Relaxed structures from a DFT study of the etch step (*Si)2(*SiH)SiH + NH3(g) → (*Si)2SiH(NH2) + *SiH2 (NH3 breaking the Si-Si dimer bond) on Si(100)-(2×1), with one H on each dimer atom

They can include metastable forms and reference structures, such as a clean host or a free molecule. Learned potentials proposed many of the starting structures, and made any amorphous part.

A slab (H27NSi56), relaxed in r2SCAN+rVV10 with the first 32 atoms held:
84
Lattice="10.8715 0 0 0 10.8715 0 0 0 25" pbc="T T F"
H 0.806 0.806 6.005
H 6.239 0.804 6
H 1.912 1.912 6.005
H 7.35 1.914 6
H 3.524 3.524 6.005
H 8.957 3.522 6
H 4.63 4.63 6.005
H 10.068 4.632 6
H 0.804 6.239 6
H 6.242 6.242 6.005
H 7.348 7.348 6.005
H 1.914 7.35 6
H 3.522 8.957 6
H 8.959 8.959 6.005
H 4.632 10.068 6
H 10.066 10.066 6.005
Si 0 0 6.928
Si 5.436 0 6.928
Si 2.718 2.718 6.928
Si 8.154 2.718 6.928
Si 0 5.436 6.928
Si 5.436 5.436 6.928
Si 2.718 8.154 6.928
Si 8.154 8.154 6.928
Si 4.077 1.359 8.287
Si 9.513 1.359 8.287
Si 1.359 4.077 8.287
Si 6.795 4.077 8.287
Si 4.077 6.795 8.287
Si 9.513 6.795 8.287
Si 1.359 9.513 8.287
Si 6.795 9.513 8.287
Si 8.128 0.024 9.643
Si 5.456 2.695 9.644
Si 10.851 2.741 9.644
Si 8.179 5.412 9.642
Si 2.695 5.456 9.644
Si 0.024 8.128 9.643
Si 5.412 8.18 9.643
Si 2.741 10.851 9.644
Si 1.362 1.362 10.922
Si 4.073 4.073 10.922
Si 6.796 6.796 10.911
Si 9.512 9.512 10.912
Si 6.791 1.359 11.084
Si 9.516 4.077 11.084
Si 1.359 6.791 11.084
Si 4.077 9.517 11.084
Si 5.438 5.438 12.224
Si 8.154 8.153 12.229
Si 10.87 10.87 12.224
Si 2.719 2.717 12.252
Si 5.431 0.005 12.493
Si 8.154 2.718 12.478
Si 0.005 5.431 12.492
Si 2.717 8.154 12.478
Si 9.591 1.284 13.714
Si 6.717 4.153 13.713
Si 4.153 6.718 13.713
Si 9.437 6.871 13.722
Si 6.872 9.436 13.722
Si 1.284 9.592 13.714
Si 3.999 1.436 13.753
Si 1.436 3.999 13.751
Si 7.644 5.941 14.934
Si 5.942 7.644 14.934
Si 10.367 8.663 14.934
Si 8.664 10.366 14.933
Si 2.2 0.498 14.958
Si 0.499 2.2 14.956
Si 4.938 3.236 14.953
Si 3.236 4.938 14.951
H 2.561 0.052 16.335
H 0.056 2.566 16.334
H 5.383 2.881 16.333
H 2.874 5.38 16.331
H 8.018 5.562 16.33
H 5.562 8.018 16.33
H 10.746 8.289 16.331
H 8.29 10.744 16.329
N 2.716 2.647 17.52
H 1.964 2.098 17.921
H 3.585 2.266 17.878
H 2.63 3.585 17.892

A slab (H27NSi56), relaxed in r2SCAN+rVV10 with the first 32 atoms held:
84
Lattice="10.8715 0 0 0 10.8715 0 0 0 25" pbc="T T F"
H 0.806 0.806 6.005
H 6.239 0.804 6
H 1.912 1.912 6.005
H 7.35 1.914 6
H 3.524 3.524 6.005
H 8.957 3.522 6
H 4.63 4.63 6.005
H 10.068 4.632 6
H 0.804 6.239 6
H 6.242 6.242 6.005
H 7.348 7.348 6.005
H 1.914 7.35 6
H 3.522 8.957 6
H 8.959 8.959 6.005
H 4.632 10.068 6
H 10.066 10.066 6.005
Si 0 0 6.928
Si 5.436 0 6.928
Si 2.718 2.718 6.928
Si 8.154 2.718 6.928
Si 0 5.436 6.928
Si 5.436 5.436 6.928
Si 2.718 8.154 6.928
Si 8.154 8.154 6.928
Si 4.077 1.359 8.287
Si 9.513 1.359 8.287
Si 1.359 4.077 8.287
Si 6.795 4.077 8.287
Si 4.077 6.795 8.287
Si 9.513 6.795 8.287
Si 1.359 9.513 8.287
Si 6.795 9.513 8.287
Si 8.13 0.023 9.643
Si 5.458 2.695 9.644
Si 10.849 2.741 9.643
Si 8.178 5.412 9.643
Si 2.695 5.458 9.644
Si 0.024 8.129 9.643
Si 5.412 8.178 9.643
Si 2.741 10.849 9.644
Si 1.36 1.36 10.918
Si 4.075 4.076 10.919
Si 6.796 6.796 10.915
Si 9.512 9.512 10.915
Si 6.793 1.359 11.084
Si 9.514 4.077 11.084
Si 1.359 6.793 11.085
Si 4.077 9.513 11.084
Si 2.717 2.718 12.239
Si 5.437 5.437 12.228
Si 8.154 8.153 12.232
Si 0 10.87 12.229
Si 5.435 0 12.487
Si 8.155 2.717 12.482
Si 0.001 5.435 12.489
Si 2.718 8.154 12.484
Si 9.589 1.28 13.72
Si 3.999 1.434 13.732
Si 1.435 3.999 13.734
Si 6.722 4.157 13.718
Si 4.156 6.719 13.721
Si 9.436 6.872 13.726
Si 6.873 9.435 13.725
Si 1.281 9.59 13.722
Si 2.207 0.504 14.948
Si 0.502 2.206 14.948
Si 4.935 3.229 14.938
Si 3.23 4.932 14.945
Si 7.647 5.943 14.945
Si 5.944 7.646 14.944
Si 10.365 8.662 14.944
Si 8.662 10.364 14.942
H 2.585 0.106 16.336
H 0.098 2.58 16.336
H 5.334 2.855 16.328
H 2.863 5.328 16.337
H 8.024 5.56 16.337
H 5.563 8.023 16.337
H 10.746 8.285 16.338
H 8.285 10.745 16.335
H 3.502 2.718 17.659
H 2.083 3.493 17.842
H 2.187 1.902 18.164
N 2.68 2.783 18.247

A slab (H27NSi56), relaxed in r2SCAN+rVV10 with the first 32 atoms held:
84
Lattice="10.8715 0 0 0 10.8715 0 0 0 25" pbc="T T F"
H 0.806 0.806 6.005
H 6.239 0.804 6
H 1.912 1.912 6.005
H 7.35 1.914 6
H 3.524 3.524 6.005
H 8.957 3.522 6
H 4.63 4.63 6.005
H 10.068 4.632 6
H 0.804 6.239 6
H 6.242 6.242 6.005
H 7.348 7.348 6.005
H 1.914 7.35 6
H 3.522 8.957 6
H 8.959 8.959 6.005
H 4.632 10.068 6
H 10.066 10.066 6.005
Si 0 0 6.928
Si 5.436 0 6.928
Si 2.718 2.718 6.928
Si 8.154 2.718 6.928
Si 0 5.436 6.928
Si 5.436 5.436 6.928
Si 2.718 8.154 6.928
Si 8.154 8.154 6.928
Si 4.077 1.359 8.287
Si 9.513 1.359 8.287
Si 1.359 4.077 8.287
Si 6.795 4.077 8.287
Si 4.077 6.795 8.287
Si 9.513 6.795 8.287
Si 1.359 9.513 8.287
Si 6.795 9.513 8.287
Si 8.128 0.024 9.642
Si 5.456 2.695 9.644
Si 10.851 2.741 9.644
Si 8.18 5.412 9.643
Si 2.695 5.457 9.644
Si 0.024 8.128 9.642
Si 5.412 8.179 9.643
Si 2.741 10.851 9.644
Si 1.362 1.363 10.922
Si 4.073 4.074 10.922
Si 6.796 6.796 10.912
Si 9.511 9.511 10.911
Si 6.791 1.359 11.084
Si 9.516 4.077 11.085
Si 1.359 6.791 11.084
Si 4.077 9.517 11.084
Si 5.438 5.437 12.225
Si 8.153 8.154 12.229
Si 10.87 10.869 12.223
Si 2.716 2.72 12.252
Si 5.431 0.005 12.491
Si 8.154 2.718 12.478
Si 0.004 5.431 12.493
Si 2.718 8.153 12.477
Si 9.59 1.282 13.712
Si 4 1.438 13.749
Si 6.717 4.151 13.715
Si 4.153 6.716 13.712
Si 9.434 6.871 13.723
Si 6.871 9.437 13.722
Si 1.282 9.588 13.714
Si 1.437 4.002 13.754
Si 2.201 0.498 14.949
Si 7.643 5.941 14.935
Si 5.94 7.645 14.933
Si 10.365 8.663 14.934
Si 8.663 10.366 14.934
Si 0.498 2.199 14.951
Si 4.936 3.235 14.956
Si 3.237 4.939 14.957
H 2.564 0.062 16.33
H 0.052 2.55 16.332
H 5.375 2.869 16.335
H 2.883 5.392 16.334
H 8.013 5.562 16.333
H 5.562 8.02 16.33
H 10.744 8.288 16.331
H 8.289 10.746 16.33
N 2.632 2.813 17.503
H 1.924 3.481 17.784
H 2.351 1.912 17.871
H 3.49 3.074 17.976

A slab (H27NSi56), relaxed in r2SCAN+rVV10 with the first 32 atoms held:
84
Lattice="10.8715 0 0 0 10.8715 0 0 0 25" pbc="T T F"
H 0.806 0.806 6.005
H 6.239 0.804 6
H 1.912 1.912 6.005
H 7.35 1.914 6
H 3.524 3.524 6.005
H 8.957 3.522 6
H 4.63 4.63 6.005
H 10.068 4.632 6
H 0.804 6.239 6
H 6.242 6.242 6.005
H 7.348 7.348 6.005
H 1.914 7.35 6
H 3.522 8.957 6
H 8.959 8.959 6.005
H 4.632 10.068 6
H 10.066 10.066 6.005
Si 0 0 6.928
Si 5.436 0 6.928
Si 2.718 2.718 6.928
Si 8.154 2.718 6.928
Si 0 5.436 6.928
Si 5.436 5.436 6.928
Si 2.718 8.154 6.928
Si 8.154 8.154 6.928
Si 4.077 1.359 8.287
Si 9.513 1.359 8.287
Si 1.359 4.077 8.287
Si 6.795 4.077 8.287
Si 4.077 6.795 8.287
Si 9.513 6.795 8.287
Si 1.359 9.513 8.287
Si 6.795 9.513 8.287
Si 8.128 0.024 9.643
Si 5.456 2.695 9.644
Si 10.851 2.741 9.644
Si 8.18 5.412 9.643
Si 2.695 5.457 9.644
Si 0.024 8.128 9.643
Si 5.412 8.179 9.643
Si 2.741 10.851 9.644
Si 1.362 1.363 10.922
Si 4.073 4.074 10.922
Si 6.796 6.796 10.911
Si 9.512 9.512 10.911
Si 6.791 1.359 11.084
Si 9.516 4.077 11.084
Si 1.359 6.791 11.084
Si 4.077 9.516 11.084
Si 5.438 5.437 12.224
Si 8.154 8.154 12.229
Si 10.87 10.87 12.224
Si 2.717 2.719 12.252
Si 5.431 0.005 12.492
Si 8.154 2.717 12.478
Si 0.005 5.431 12.493
Si 2.718 8.154 12.478
Si 9.591 1.284 13.713
Si 6.718 4.153 13.713
Si 4.153 6.717 13.713
Si 9.436 6.872 13.722
Si 6.871 9.436 13.722
Si 1.284 9.591 13.714
Si 3.998 1.437 13.75
Si 1.436 3.999 13.753
Si 7.644 5.942 14.934
Si 5.941 7.644 14.934
Si 10.366 8.664 14.934
Si 8.663 10.367 14.934
Si 2.2 0.498 14.954
Si 0.498 2.2 14.956
Si 4.938 3.236 14.951
Si 3.236 4.938 14.953
H 2.566 0.057 16.333
H 0.051 2.56 16.334
H 5.379 2.873 16.331
H 2.881 5.384 16.333
H 8.019 5.563 16.331
H 5.562 8.018 16.331
H 10.744 8.291 16.331
H 8.289 10.745 16.33
N 2.643 2.718 17.523
H 2.089 1.964 17.911
H 3.574 2.635 17.915
H 2.251 3.584 17.873

A slab (H27NSi56), relaxed in r2SCAN+rVV10 with the first 32 atoms held:
84
Lattice="10.8715 0 0 0 10.8715 0 0 0 25" pbc="T T F"
H 0.806 0.806 6.005
H 6.239 0.804 6
H 1.912 1.912 6.005
H 7.35 1.914 6
H 3.524 3.524 6.005
H 8.957 3.522 6
H 4.63 4.63 6.005
H 10.068 4.632 6
H 0.804 6.239 6
H 6.242 6.242 6.005
H 7.348 7.348 6.005
H 1.914 7.35 6
H 3.522 8.957 6
H 8.959 8.959 6.005
H 4.632 10.068 6
H 10.066 10.066 6.005
Si 0 0 6.928
Si 5.436 0 6.928
Si 2.718 2.718 6.928
Si 8.154 2.718 6.928
Si 0 5.436 6.928
Si 5.436 5.436 6.928
Si 2.718 8.154 6.928
Si 8.154 8.154 6.928
Si 4.077 1.359 8.287
Si 9.513 1.359 8.287
Si 1.359 4.077 8.287
Si 6.795 4.077 8.287
Si 4.077 6.795 8.287
Si 9.513 6.795 8.287
Si 1.359 9.513 8.287
Si 6.795 9.513 8.287
Si 8.132 0.022 9.641
Si 5.461 2.692 9.645
Si 10.868 2.734 9.643
Si 8.157 5.421 9.644
Si 2.692 5.461 9.645
Si 0.024 8.13 9.642
Si 5.419 8.158 9.643
Si 2.733 10.868 9.644
Si 4.077 4.077 10.916
Si 9.513 9.512 10.915
Si 1.386 1.388 10.963
Si 9.516 4.08 11.038
Si 6.766 6.768 10.963
Si 4.073 9.509 11.038
Si 6.798 1.355 11.082
Si 1.358 6.797 11.086
Si 0.005 0.004 12.231
Si 8.149 8.149 12.231
Si 2.757 2.765 12.302
Si 5.388 5.398 12.302
Si 8.189 2.726 12.445
Si 5.426 10.837 12.446
Si 10.847 5.424 12.455
Si 2.732 8.177 12.457
Si 9.594 1.288 13.716
Si 4.025 1.386 13.722
Si 1.402 4.033 13.747
Si 6.769 4.128 13.719
Si 9.436 6.869 13.717
Si 6.864 9.431 13.717
Si 1.285 9.589 13.716
Si 4.113 6.742 13.751
Si 2.208 0.503 14.946
Si 7.651 5.943 14.945
Si 5.939 7.646 14.946
Si 10.356 8.67 14.928
Si 8.656 10.368 14.924
Si 0.502 2.212 14.953
Si 5.55 2.606 15.023
Si 2.519 5.614 15.097
H 1.501 6.677 15.344
H 6.521 1.632 15.604
H 4.908 3.257 16.198
H 2.58 0.123 16.342
H 8.03 5.573 16.342
H 5.589 8.029 16.347
H 10.713 8.314 16.333
H 8.292 10.733 16.325
H 0.115 2.564 16.35
N 2.915 5.065 16.677
H 3.63 4.371 16.833
H 2.885 5.731 17.434

A slab (H27NSi56), relaxed in r2SCAN+rVV10 with the first 32 atoms held:
84
Lattice="10.8715 0 0 0 10.8715 0 0 0 25" pbc="T T F"
H 0.806 0.806 6.005
H 6.239 0.804 6
H 1.912 1.912 6.005
H 7.35 1.914 6
H 3.524 3.524 6.005
H 8.957 3.522 6
H 4.63 4.63 6.005
H 10.068 4.632 6
H 0.804 6.239 6
H 6.242 6.242 6.005
H 7.348 7.348 6.005
H 1.914 7.35 6
H 3.522 8.957 6
H 8.959 8.959 6.005
H 4.632 10.068 6
H 10.066 10.066 6.005
Si 0 0 6.928
Si 5.436 0 6.928
Si 2.718 2.718 6.928
Si 8.154 2.718 6.928
Si 0 5.436 6.928
Si 5.436 5.436 6.928
Si 2.718 8.154 6.928
Si 8.154 8.154 6.928
Si 4.077 1.359 8.287
Si 9.513 1.359 8.287
Si 1.359 4.077 8.287
Si 6.795 4.077 8.287
Si 4.077 6.795 8.287
Si 9.513 6.795 8.287
Si 1.359 9.513 8.287
Si 6.795 9.513 8.287
Si 8.131 0.022 9.641
Si 5.461 2.692 9.645
Si 10.868 2.734 9.642
Si 8.157 5.421 9.643
Si 2.692 5.461 9.645
Si 0.024 8.13 9.642
Si 5.419 8.158 9.643
Si 2.733 10.868 9.644
Si 4.078 4.077 10.916
Si 9.513 9.512 10.915
Si 1.387 1.388 10.964
Si 9.516 4.079 11.036
Si 6.766 6.768 10.963
Si 4.073 9.509 11.039
Si 6.798 1.355 11.083
Si 1.358 6.798 11.086
Si 0.006 0.004 12.231
Si 8.149 8.15 12.231
Si 2.759 2.766 12.302
Si 5.389 5.397 12.303
Si 8.19 2.726 12.444
Si 5.426 10.838 12.447
Si 10.845 5.425 12.452
Si 2.732 8.177 12.458
Si 9.594 1.287 13.716
Si 4.025 1.388 13.725
Si 1.399 4.034 13.744
Si 6.77 4.128 13.719
Si 9.436 6.87 13.716
Si 6.864 9.431 13.717
Si 1.286 9.589 13.717
Si 4.113 6.741 13.751
Si 2.207 0.504 14.947
Si 7.653 5.944 14.945
Si 5.94 7.645 14.946
Si 10.357 8.669 14.928
Si 8.657 10.367 14.925
Si 0.502 2.214 14.952
Si 5.565 2.595 15.023
Si 2.517 5.61 15.093
H 1.516 6.687 15.351
H 6.544 1.612 15.572
H 4.948 3.225 16.224
H 2.578 0.126 16.344
H 0.117 2.568 16.349
H 8.032 5.573 16.341
H 5.592 8.028 16.349
H 10.712 8.311 16.333
H 8.293 10.732 16.326
N 2.92 5.025 16.66
H 3.575 4.266 16.768
H 3.031 5.697 17.404

A slab (H27NSi56), relaxed in r2SCAN+rVV10 with the first 32 atoms held:
84
Lattice="10.8715 0 0 0 10.8715 0 0 0 25" pbc="T T F"
H 0.806 0.806 6.006
H 6.239 0.804 6
H 1.912 1.912 6.006
H 7.35 1.914 6
H 3.524 3.524 6.006
H 8.957 3.522 6
H 4.63 4.63 6.006
H 10.068 4.632 6
H 0.804 6.239 6
H 6.242 6.242 6.006
H 7.348 7.348 6.006
H 1.914 7.35 6
H 3.522 8.957 6
H 8.959 8.959 6.006
H 4.632 10.068 6
H 10.066 10.066 6.006
Si 0 0 6.928
Si 5.436 0 6.928
Si 2.718 2.718 6.928
Si 8.154 2.718 6.928
Si 0 5.436 6.928
Si 5.436 5.436 6.928
Si 2.718 8.154 6.928
Si 8.154 8.154 6.928
Si 4.077 1.359 8.287
Si 9.513 1.359 8.287
Si 1.359 4.077 8.287
Si 6.795 4.077 8.287
Si 4.077 6.795 8.287
Si 9.513 6.795 8.287
Si 1.359 9.513 8.287
Si 6.795 9.513 8.287
Si 8.132 0.022 9.641
Si 5.461 2.693 9.645
Si 10.868 2.734 9.643
Si 8.158 5.421 9.644
Si 2.692 5.461 9.646
Si 0.024 8.13 9.643
Si 5.419 8.159 9.643
Si 2.733 10.868 9.644
Si 4.077 4.077 10.916
Si 9.513 9.512 10.915
Si 1.386 1.389 10.963
Si 9.516 4.08 11.038
Si 6.766 6.768 10.962
Si 4.073 9.51 11.039
Si 6.798 1.355 11.082
Si 1.358 6.797 11.087
Si 0.005 0.004 12.23
Si 8.149 8.149 12.231
Si 2.757 2.766 12.302
Si 5.389 5.397 12.3
Si 8.189 2.726 12.445
Si 5.427 10.837 12.446
Si 10.848 5.424 12.456
Si 2.732 8.177 12.456
Si 9.594 1.288 13.716
Si 4.025 1.386 13.722
Si 1.402 4.032 13.749
Si 6.769 4.127 13.718
Si 4.115 6.742 13.749
Si 9.436 6.87 13.716
Si 6.864 9.431 13.716
Si 1.285 9.589 13.715
Si 2.208 0.502 14.946
Si 7.652 5.943 14.944
Si 5.94 7.645 14.945
Si 10.355 8.67 14.927
Si 8.655 10.369 14.924
Si 0.503 2.211 14.953
Si 5.537 2.619 15.024
Si 2.513 5.621 15.094
H 1.492 6.687 15.318
H 6.497 1.657 15.641
H 4.872 3.294 16.172
H 2.581 0.12 16.341
H 8.031 5.572 16.34
H 5.587 8.027 16.347
H 10.712 8.314 16.332
H 8.29 10.736 16.325
H 0.115 2.564 16.351
N 2.894 5.101 16.688
H 3.614 4.42 16.866
H 2.84 5.777 17.434
